Relaxed surfaces of Th5Si4 (P41212)

Miller indices refer to the conventional cell with roughly a = 7.8 Å, c = 14.6 Å. A slab's termination, or an adsorbate's site, needn't be the most stable one. Unless it was free, the lattice is the bulk crystal's, which may come from another functional.

A (112) slab (48 Si and 60 Th atoms), relaxed in r2SCAN with the first 36 atoms held:
108
Lattice="11.1246 0 0 0 18.7169 0 0 0 28.6968" pbc="T T F"
Th 7.617 11.476 12.283
Th 9.044 5.773 12.404
Th 7.642 15.131 12.404
Th 7.617 0.069 12.525
Th 6.254 7.773 12.868
Th 0 0.677 12.968
Th 0.816 7.695 12.964
Si 9.117 8.823 13.089
Th 3.508 1.279 13.419
Si 9.863 13.212 13.482
Si 5.389 13.289 13.546
Th 2.075 13.305 13.609
Si 3.55 8.256 14.024
Th 4.746 16.231 14.077
Si 2.008 10.275 14.163
Th 10.432 16.161 14.18
Si 2.013 17.409 14.303
Si 0.173 5.222 14.5
Th 3.487 5.156 14.503
Si 6.824 5.305 14.555
Si 1.262 2.934 14.726
Si 5.736 3.017 14.782
Th 9.05 3.083 14.778
Si 7.575 9.547 14.978
Th 4.87 10.795 15.101
Si 7.57 16.681 15.119
Th 10.309 10.726 15.204
Si 9.112 18.7 15.257
Th 7.637 13.651 15.672
Si 10.951 13.667 15.736
Si 4.301 13.745 15.799
Th 9.07 6.961 15.862
Si 3.554 18.133 16.192
Th 6.378 0.544 16.317
Th 5.562 7.563 16.314
Th 0.692 0.466 16.414
Th 2.176 18.327 8.004
Th 3.454 8.944 8.166
Th 2.139 14.762 8.231
Th 0.686 11.149 8.527
Th 1.967 3.46 8.563
Th 5.145 4.153 8.606
Th 6.274 11.101 8.697
Si 3.474 11.967 8.741
Si 4.35 16.606 9.048
Si 10.968 16.664 8.992
Th 9.1 4.516 9.276
Th 7.654 16.529 9.307
Th 10.376 0.901 9.559
Si 9.066 11.464 9.606
Th 4.867 0.819 9.844
Si 7.604 1.98 9.845
Si 7.611 13.515 9.792
Si 5.751 8.496 9.929
Si 1.246 8.654 10.047
Th 9.009 8.474 10.12
Si 6.812 6.205 10.209
Si 0.228 6.315 10.177
Th 3.424 6.416 10.62
Si 2.029 12.845 10.599
Th 10.425 14.112 10.568
Si 2.001 1.176 10.66
Th 4.823 14.003 10.652
Si 3.583 3.303 10.93
Th 2.07 16.92 11.238
Si 5.413 16.979 11.275
Si 9.887 17.091 11.296
Th 3.558 10.28 11.43
Si 9.103 2.692 11.735
Th 0.772 3.828 11.82
Th 0.004 10.881 11.846
Th 6.272 3.763 11.955
Th 2.012 8.126 16.777
Th 2.069 11.803 16.845
Th 3.478 2.455 16.876
Th 1.983 15.528 17.031
Th 0.635 4.447 17.332
Th 5.535 16.065 17.441
Th 6.435 4.334 17.506
Si 3.552 5.527 17.534
Si 4.264 9.837 17.935
Th 9.07 16.757 17.9
Si 10.933 9.897 17.953
Th 7.597 9.931 18.248
Si 7.575 6.966 18.568
Th 9.041 1.844 18.739
Th 4.88 12.828 18.684
Th 10.308 12.878 18.654
Si 7.594 14.187 18.672
Si 9.12 4.871 18.797
Si 5.757 1.858 19.036
Si 1.188 1.992 19.051
Th 3.491 18.437 19.144
Si 0.364 18.192 19.16
Si 6.781 18.36 19.179
Si 1.958 6.268 19.415
Si 1.989 13.439 19.417
Th 10.342 7.466 19.579
Th 4.801 7.405 19.662
Si 3.525 15.431 19.739
Th 3.477 3.695 19.926
Th 2.023 10.385 19.932
Si 5.114 10.26 20.148
Si 10.061 10.313 20.136
Si 9.064 14.997 20.392
Th 0.166 4.177 20.719
Th 0.69 15.759 20.678
Th 6.34 15.951 20.685

A (113) slab (48 Si and 60 Th atoms), relaxed in r2SCAN with the first 38 atoms held:
108
Lattice="11.1246 0 0 5.5623 22.4726 0 0 0 26.4321" pbc="T T F"
Si 9.117 6.284 11.171
Si 14.674 19.662 11.536
Si 1.262 0.187 11.602
Si 5.736 0.258 11.674
Th 9.05 0.323 11.683
Th 3.487 2.409 11.827
Si 11.298 2.474 11.836
Th 7.642 12.602 11.755
Si 6.824 2.545 11.907
Si 3.55 5.543 11.974
Si 9.117 18.921 12.339
Si 9.863 10.507 12.429
Si 2.008 7.493 12.512
Si 5.389 10.57 12.507
Th 13.2 10.573 12.573
Th 7.617 16.16 12.601
Th 11.941 20.001 12.686
Th 6.254 19.906 12.765
Si 7.575 6.618 13.166
Th 11.125 16.667 13.156
Th 9.07 3.907 13.518
Th 4.87 7.816 13.535
Th 10.309 7.728 13.622
Th 4.746 13.347 13.614
Th 9.044 21.774 13.618
Th 10.432 13.258 13.701
Th 14.632 17.167 13.718
Th 5.562 4.407 14.08
Si 13.137 14.456 14.069
Th 6.378 1.073 14.549
Th 0.692 1.169 14.47
Th 2.055 4.915 14.635
Th 7.637 10.501 14.663
Si 10.951 10.504 14.728
Si 7.57 13.581 14.724
Si 4.301 10.568 14.806
Si 3.554 2.154 14.897
Si 9.112 15.532 15.261
Si 11.521 4.481 8.043
Si 6.747 4.557 8.014
Th 3.556 4.574 8.242
Th 9.048 6.571 8.194
Th 13.266 16.446 8.188
Si 12.444 6.625 8.349
Si 5.865 6.761 8.376
Si 9.051 9.657 8.41
Si 9.04 0.342 8.679
Si 3.523 1.645 8.735
Si 4.488 14.721 8.815
Si 10.785 14.817 8.784
Th 0.68 1.671 8.946
Si 7.593 11.477 8.885
Th 7.642 14.521 8.949
Th 6.355 1.693 9.016
Th 13.142 20.215 9.149
Th 5.473 20.703 9.345
Si 13.229 10.689 9.613
Th 10.505 11.962 9.717
Th 9.066 3.384 9.764
Th 4.769 11.889 9.808
Th 3.502 8 9.861
Th 10.356 17.584 9.872
Th 9.094 21.381 10.129
Th 11.144 8.589 10.216
Th 4.908 17.365 10.2
Si 7.61 18.646 10.339
Th 6.235 5.269 10.872
Th 7.538 8.969 10.886
Th 13.191 14.554 10.92
Si 13.115 17.604 10.944
Th 11.89 5.193 10.955
Si 5.441 14.567 11.026
Si 9.853 14.728 11.056
Th 13.199 8.468 15.394
Si 12.424 18.499 15.372
Si 5.68 18.6 15.411
Th 9.049 18.698 15.426
Th 14.618 20.756 15.383
Si 11.402 20.835 15.633
Si 9.145 1.396 15.657
Si 6.747 20.928 15.651
Si 14.661 14.797 16.048
Si 4.305 6.353 16.133
Si 7.563 3.323 16.226
Si 10.967 6.416 16.164
Th 13.154 12.013 16.268
Th 6.413 15.917 16.385
Th 7.616 6.366 16.457
Th 11.792 15.782 16.469
Si 2.017 2.519 16.87
Th 5.663 12.621 16.974
Th 9.12 22.276 17.036
Th 9.046 13.083 17.185
Th 10.362 3.649 17.264
Th 4.82 3.55 17.364
Th 4.945 9.125 17.405
Th 10.317 9.18 17.392
Th 14.628 17.655 17.4
Si 7.651 10.551 17.663
Th 11.027 0.236 17.843
Th 7.473 0.465 17.91
Th 11.91 19.448 18.142
Th 6.288 19.459 18.149
Th 2.068 6.574 18.23
Si 13.178 9.566 18.18
Si 5.152 6.314 18.374
Si 10.085 6.361 18.366
Si 14.641 20.486 18.394

A (201) slab (48 Si and 60 Th atoms), relaxed in r2SCAN with the first 38 atoms held:
108
Lattice="7.8663 0 0 0 31.115 0 0 0 26.728" pbc="T T F"
Si 2.387 18.315 11.307
Th 6.853 14.293 11.615
Si 1.621 12.562 11.694
Si 7.339 8.645 11.8
Th 6.8 30.966 11.802
Si 1.546 4.845 11.853
Th 6.395 5.665 11.891
Th 2.462 9.556 11.883
Si 5.479 10.376 11.921
Si 3.405 6.576 11.974
Th 2.867 15.37 11.972
Si 5.554 2.659 12.08
Th 2.92 0.928 12.159
Si 6.321 28.021 12.467
Si 6.245 20.11 12.575
Si 2.633 24.105 12.567
Th 1.471 28.754 12.834
Si 4.461 29.59 13.208
Th 0.014 17.681 13.533
Th 1.013 21.582 13.49
Th 7.852 25.475 13.475
Th 7.779 11.026 13.71
Si 5.234 16.042 13.655
Th 5 22.696 13.706
Th 4.021 26.579 13.709
Th 0.088 3.205 13.871
Th 1.066 7.089 13.874
Si 1.301 13.742 13.924
Th 3.846 18.758 13.869
Th 3.948 12.103 14.046
Th 3.919 4.309 14.104
Th 4.946 8.202 14.089
Si 0.528 0.194 14.371
Th 5.404 1.03 14.745
Si 6.566 5.679 15.012
Si 2.312 9.674 15.004
Si 2.387 1.763 15.113
Th 6.853 28.856 15.421
Th 6.25 22.196 8.001
Th 2.522 26.106 7.988
Th 6.796 16.508 8.081
Si 1.759 29.197 8.081
Si 7.147 25.197 8.227
Si 5.367 26.845 8.221
Th 7.032 30.693 8.207
Th 2.599 0.897 8.259
Si 1.698 21.419 8.326
Si 5.467 19.229 8.379
Si 3.4 23.137 8.365
Th 2.91 17.557 8.568
Si 6.428 13.521 8.745
Si 6.379 5.563 8.892
Si 2.455 9.562 8.86
Th 1.466 14.262 8.88
Si 4.495 15.004 9.41
Si 5.067 1.261 9.793
Th 7.7 3.066 9.827
Th 1.034 7.045 9.764
Th 4.938 8.075 9.804
Th 7.815 10.991 9.77
Th 3.997 11.986 9.82
Th 7.724 27.62 9.881
Th 3.902 4.134 10.027
Th 0.077 19.723 10.024
Th 1.003 23.714 10.107
Th 4.079 28.828 10.164
Si 1.372 30.304 10.213
Th 3.874 20.876 10.408
Th 4.935 24.787 10.421
Si 0.541 16.67 10.513
Th 5.412 17.548 10.964
Si 6.536 22.193 11.11
Si 2.358 26.313 11.086
Si 1.581 27.115 15.477
Th 6.739 14.323 15.581
Th 2.45 24.129 15.625
Si 1.519 19.376 15.731
Th 6.415 20.25 15.672
Si 7.354 23.226 15.654
Th 2.918 15.514 15.811
Si 3.384 21.137 15.797
Si 5.524 25.077 15.797
Th 2.908 29.937 15.847
Si 5.558 17.173 15.967
Si 6.213 11.307 16.217
Si 6.252 3.557 16.355
Si 2.652 7.445 16.381
Th 7.578 8.597 16.722
Th 1.244 4.794 16.824
Th 1.425 12.178 16.856
Si 4.329 12.903 16.901
Th 0 1.069 17.137
Th 4.972 6.038 17.465
Th 4.005 9.847 17.478
Si 5.307 30.667 17.454
Th 3.944 2.201 17.571
Th 0.074 25.566 17.602
Si 1.11 28.328 17.572
Th 3.698 26.769 17.658
Th 0.039 17.875 17.836
Th 3.904 18.832 17.816
Th 1.043 21.745 17.776
Th 4.995 22.782 17.762
Si 0.595 14.969 17.975
Th 5.297 15.288 18.377
Si 2.478 16.338 18.657
Si 6.395 20.304 18.712
Si 2.539 24.257 18.652
